Relaxed structures: CsCuCdSe2

In CsCuCdSe2, a fraction x of the Se atoms was replaced by S. Every composition used one cell of 10 atoms with 4 of these sites, and the atoms and the lattice relaxed.

CsCuCdSe2 (Cmme), relaxed in PBEsol (our DFT code):
{"group": "Cmme", "cell": {"a": 6.548, "b": 14.366, "c": 6.057}, "sites": [["Cd", "4b", 0.25, 0, 0.5], ["Cs", "4g", 0, 0.25, 0.7577], ["Cu", "4c", 0, 0, 0], ["Se", "8m", 0, 0.1099, 0.2649]]}

CsCuCdSe2 (Cmme), relaxed in vdW-DF2 (VASP):
{"group": "Cmme", "cell": {"a": 7.066, "b": 14.777, "c": 6.417}, "sites": [["Cd", "4b", 0.25, 0, 0.5], ["Cs", "4g", 0, 0.25, 0.7618], ["Cu", "4c", 0, 0, 0], ["Se", "8m", 0, 0.1079, 0.2674]]}

CsCuCdSe2 (Cmme), relaxed in r2SCAN+rVV10 (our DFT code):
{"group": "Cmme", "cell": {"a": 6.538, "b": 14.521, "c": 6.074}, "sites": [["Cd", "4b", 0.25, 0, 0.5], ["Cs", "4g", 0, 0.25, 0.759], ["Cu", "4c", 0, 0, 0], ["Se", "8m", 0, 0.1096, 0.2641]]}

CsCuCdSe2 (Cmme), relaxed in LDA (CP2K):
{"group": "Cmme", "cell": {"a": 6.449, "b": 14.027, "c": 6.062}, "sites": [["Cd", "4b", 0.25, 0, 0.5], ["Cs", "4g", 0, 0.25, 0.7574], ["Cu", "4c", 0, 0, 0], ["Se", "8m", 0, 0.1125, 0.2645]]}

Cs2Cu2Cd2Se3S (Cm), relaxed in PBEsol (our DFT code):
{"group": "Cm", "cell": {"a": 14.301, "b": 6.532, "c": 5.972, "beta": 90.1}, "sites": [["Cd", "4b", 0.0011, 0.2488, 0.4918], ["Cs", "2a", 0.2447, 0, 0.7574], ["Cs", "2a", 0.2502, 0.5, 0.2418], ["Cu", "2a", 0.0033, 0, 0.0149], ["Cu", "2a", 0.4994, 0, 0.9962], ["S", "2a", 0.1065, 0, 0.2719], ["Se", "2a", 0.1112, 0.5, 0.7314], ["Se", "2a", 0.3882, 0, 0.2619], ["Se", "2a", 0.3944, 0.5, 0.7408]]}

Cs2Cu2Cd2Se3S (Cm), relaxed in vdW-DF2 (VASP):
{"group": "Cm", "cell": {"a": 14.697, "b": 7.034, "c": 6.324, "beta": 90.11}, "sites": [["Cd", "4b", 0.0009, 0.2484, 0.4939], ["Cs", "2a", 0.2447, 0, 0.761], ["Cs", "2a", 0.25, 0.5, 0.2377], ["Cu", "2a", 0.0039, 0, 0.0128], ["Cu", "2a", 0.4998, 0, 0.9956], ["S", "2a", 0.1034, 0, 0.2741], ["Se", "2a", 0.11, 0.5, 0.7284], ["Se", "2a", 0.3904, 0, 0.2641], ["Se", "2a", 0.3959, 0.5, 0.7387]]}

Cs2Cu2Cd2Se3S (Cm), relaxed in r2SCAN+rVV10 (our DFT code):
{"group": "Cm", "cell": {"a": 14.437, "b": 6.516, "c": 5.998, "beta": 90.07}, "sites": [["Cd", "4b", 0.0012, 0.2486, 0.4919], ["Cs", "2a", 0.2454, 0, 0.7591], ["Cs", "2a", 0.2496, 0.5, 0.2409], ["Cu", "2a", 0.0035, 0, 0.0134], ["Cu", "2a", 0.4992, 0, 0.9968], ["S", "2a", 0.1064, 0, 0.2699], ["Se", "2a", 0.1106, 0.5, 0.7327], ["Se", "2a", 0.3885, 0, 0.2618], ["Se", "2a", 0.3944, 0.5, 0.7415]]}

Cs2Cu2Cd2Se3S (Cm), relaxed in LDA (CP2K):
{"group": "Cm", "cell": {"a": 13.956, "b": 6.427, "c": 5.977, "beta": 90.1}, "sites": [["Cd", "4b", 0.001, 0.2489, 0.4904], ["Cs", "2a", 0.2449, 0, 0.7574], ["Cs", "2a", 0.2492, 0.5, 0.2423], ["Cu", "2a", 0.004, 0, 0.0164], ["Cu", "2a", 0.4989, 0, 0.997], ["S", "2a", 0.1103, 0, 0.2705], ["Se", "2a", 0.1132, 0.5, 0.732], ["Se", "2a", 0.3848, 0, 0.2616], ["Se", "2a", 0.3926, 0.5, 0.7419]]}

CsCuCdSeS (C2/m), relaxed in PBEsol (our DFT code):
{"group": "C2/m", "cell": {"a": 14.257, "b": 6.541, "c": 5.87, "beta": 90.08}, "sites": [["Cd", "4h", 0, 0.2521, 0.5], ["Cs", "4i", 0.2437, 0.5, 0.7587], ["Cu", "2a", 0, 0, 0], ["Cu", "2b", 0, 0.5, 0], ["S", "4i", 0.1019, 0.5, 0.2663], ["Se", "4i", 0.1131, 0, 0.7336]]}

CsCuCdSeS (C2/m), relaxed in vdW-DF2 (VASP):
{"group": "C2/m", "cell": {"a": 14.635, "b": 7.021, "c": 6.214, "beta": 90.05}, "sites": [["Cd", "4h", 0, 0.2529, 0.5], ["Cs", "4i", 0.2441, 0.5, 0.7626], ["Cu", "2a", 0, 0, 0], ["Cu", "2b", 0, 0.5, 0], ["S", "4i", 0.0994, 0.5, 0.2677], ["Se", "4i", 0.1116, 0, 0.7308]]}

CsCuCdSeS (C2/m), relaxed in r2SCAN+rVV10 (our DFT code):
{"group": "C2/m", "cell": {"a": 14.369, "b": 6.514, "c": 5.909, "beta": 90.05}, "sites": [["Cd", "4h", 0, 0.2526, 0.5], ["Cs", "4i", 0.2452, 0.5, 0.7599], ["Cu", "2a", 0, 0, 0], ["Cu", "2b", 0, 0.5, 0], ["S", "4i", 0.1022, 0.5, 0.2645], ["Se", "4i", 0.1126, 0, 0.7344]]}

CsCuCdSeS (C2/m), relaxed in HSE06 (our DFT code):
{"group": "C2/m", "cell": {"a": 14.603, "b": 6.761, "c": 6.0, "beta": 90.14}, "sites": [["Cd", "4h", 0, 0.2529, 0.5], ["Cs", "4i", 0.2432, 0.5, 0.7613], ["Cu", "2a", 0, 0, 0], ["Cu", "2b", 0, 0.5, 0], ["S", "4i", 0.0973, 0.5, 0.2718], ["Se", "4i", 0.1085, 0, 0.7281]]}

CsCuCdSeS (C2/m), relaxed in LDA (CP2K):
{"group": "C2/m", "cell": {"a": 13.886, "b": 6.429, "c": 5.885, "beta": 90.11}, "sites": [["Cd", "4h", 0, 0.2519, 0.5], ["Cs", "4i", 0.2451, 0.5, 0.7581], ["Cu", "2a", 0, 0, 0], ["Cu", "2b", 0, 0.5, 0], ["S", "4i", 0.1048, 0.5, 0.2644], ["Se", "4i", 0.1159, 0, 0.7343]]}

Cs2Cu2Cd2SeS3 (Cm), relaxed in PBEsol (our DFT code):
{"group": "Cm", "cell": {"a": 14.144, "b": 6.485, "c": 5.811, "beta": 90.02}, "sites": [["Cd", "4b", 0.0011, 0.2509, 0.4917], ["Cs", "2a", 0.2441, 0.5, 0.2422], ["Cs", "2a", 0.2501, 0, 0.7587], ["Cu", "2a", 0.0033, 0, 0.0151], ["Cu", "2a", 0.4996, 0, 0.9956], ["S", "2a", 0.1038, 0.5, 0.7302], ["S", "2a", 0.11, 0, 0.2727], ["S", "2a", 0.396, 0, 0.2618], ["Se", "2a", 0.3908, 0.5, 0.7403]]}

Cs2Cu2Cd2SeS3 (Cm), relaxed in vdW-DF2 (VASP):
{"group": "Cm", "cell": {"a": 14.525, "b": 6.956, "c": 6.139, "beta": 90.05}, "sites": [["Cd", "4b", 0.0009, 0.2513, 0.4938], ["Cs", "2a", 0.2441, 0.5, 0.2384], ["Cs", "2a", 0.2499, 0, 0.7622], ["Cu", "2a", 0.0002, 0.5, 0.9951], ["Cu", "2a", 0.0037, 0, 0.013], ["S", "2a", 0.1021, 0.5, 0.7281], ["S", "2a", 0.1075, 0, 0.275], ["S", "2a", 0.3989, 0, 0.2631], ["Se", "2a", 0.3919, 0.5, 0.7375]]}

Cs2Cu2Cd2SeS3 (Cm), relaxed in r2SCAN+rVV10 (our DFT code):
{"group": "Cm", "cell": {"a": 14.253, "b": 6.461, "c": 5.849, "beta": 90.02}, "sites": [["Cd", "4b", 0.0011, 0.2512, 0.492], ["Cs", "2a", 0.2449, 0.5, 0.2414], ["Cs", "2a", 0.2495, 0, 0.7599], ["Cu", "2a", 0.0035, 0, 0.0134], ["Cu", "2a", 0.4995, 0, 0.9963], ["S", "2a", 0.1038, 0.5, 0.7324], ["S", "2a", 0.1097, 0, 0.2709], ["S", "2a", 0.3957, 0, 0.261], ["Se", "2a", 0.3911, 0.5, 0.7407]]}

Cs2Cu2Cd2SeS3 (Cm), relaxed in HSE06 (our DFT code):
{"group": "Cm", "cell": {"a": 14.471, "b": 6.704, "c": 5.944, "beta": 90.01}, "sites": [["Cd", "4b", 0.0011, 0.2514, 0.4945], ["Cs", "2a", 0.2441, 0.5, 0.2391], ["Cs", "2a", 0.2508, 0, 0.7604], ["Cu", "2a", 0.0001, 0.5, 0.9947], ["Cu", "2a", 0.0027, 0, 0.0123], ["S", "2a", 0.1002, 0.5, 0.7248], ["S", "2a", 0.1042, 0, 0.2781], ["S", "2a", 0.4015, 0, 0.2673], ["Se", "2a", 0.3941, 0.5, 0.7343]]}

Cs2Cu2Cd2SeS3 (Cm), relaxed in LDA (CP2K):
{"group": "Cm", "cell": {"a": 13.798, "b": 6.374, "c": 5.815, "beta": 90.02}, "sites": [["Cd", "4b", 0.0009, 0.2508, 0.5095], ["Cs", "2a", 0.2446, 0.5, 0.757], ["Cs", "2a", 0.2493, 0, 0.2417], ["Cu", "2a", 0.0039, 0, 0.9832], ["Cu", "2a", 0.4992, 0, 0.0038], ["S", "2a", 0.1062, 0.5, 0.2681], ["S", "2a", 0.1138, 0, 0.7289], ["S", "2a", 0.3924, 0, 0.74], ["Se", "2a", 0.3889, 0.5, 0.2584]]}

CsCuCdS2 (Cmme), relaxed in PBEsol (our DFT code):
{"group": "Cmme", "cell": {"a": 6.454, "b": 14.046, "c": 5.735}, "sites": [["Cd", "4b", 0.25, 0, 0.5], ["Cs", "4g", 0, 0.25, 0.7582], ["Cu", "4c", 0, 0, 0], ["S", "8m", 0, 0.1059, 0.2661]]}

CsCuCdS2 (Cmme), relaxed in vdW-DF2 (VASP):
{"group": "Cmme", "cell": {"a": 6.911, "b": 14.423, "c": 6.049}, "sites": [["Cd", "4b", 0.25, 0, 0.5], ["Cs", "4g", 0, 0.25, 0.7619], ["Cu", "4c", 0, 0, 0], ["S", "8m", 0, 0.1038, 0.2682]]}

CsCuCdS2 (Cmme), relaxed in r2SCAN+rVV10 (our DFT code):
{"group": "Cmme", "cell": {"a": 6.429, "b": 14.15, "c": 5.777}, "sites": [["Cd", "4b", 0.25, 0, 0.5], ["Cs", "4g", 0, 0.25, 0.7592], ["Cu", "4c", 0, 0, 0], ["S", "8m", 0, 0.1059, 0.2647]]}

CsCuCdS2 (Cmme), relaxed in LDA (CP2K):
{"group": "Cmme", "cell": {"a": 6.343, "b": 13.704, "c": 5.739}, "sites": [["Cd", "4b", 0.25, 0, 0.5], ["Cs", "4g", 0, 0.25, 0.7574], ["Cu", "4c", 0, 0, 0], ["S", "8m", 0, 0.1089, 0.2642]]}
